Relaxed surfaces of SnO (P4/nmm)

Miller indices refer to the conventional cell with roughly a = 3.8 Å, c = 4.8 Å. A slab's termination, or an adsorbate's site, needn't be the most stable one. Unless it was free, the lattice is the bulk crystal's, which may come from another functional.

A (001) slab (6 O and 6 Sn atoms), relaxed in PBEsol:
12
Lattice="3.8049 0 0 0 3.8049 0 0 0 26.0824" pbc="T T F"
Sn 1.902 0 7.131
O 0 0 8.29
O 1.902 1.902 8.29
Sn 0 1.902 9.448
Sn 1.902 0 11.89
O 0 0 13.041
O 1.902 1.902 13.041
Sn 0 1.902 14.192
Sn 1.902 0 16.635
O 0 0 17.792
O 1.902 1.902 17.792
Sn 0 1.902 18.951
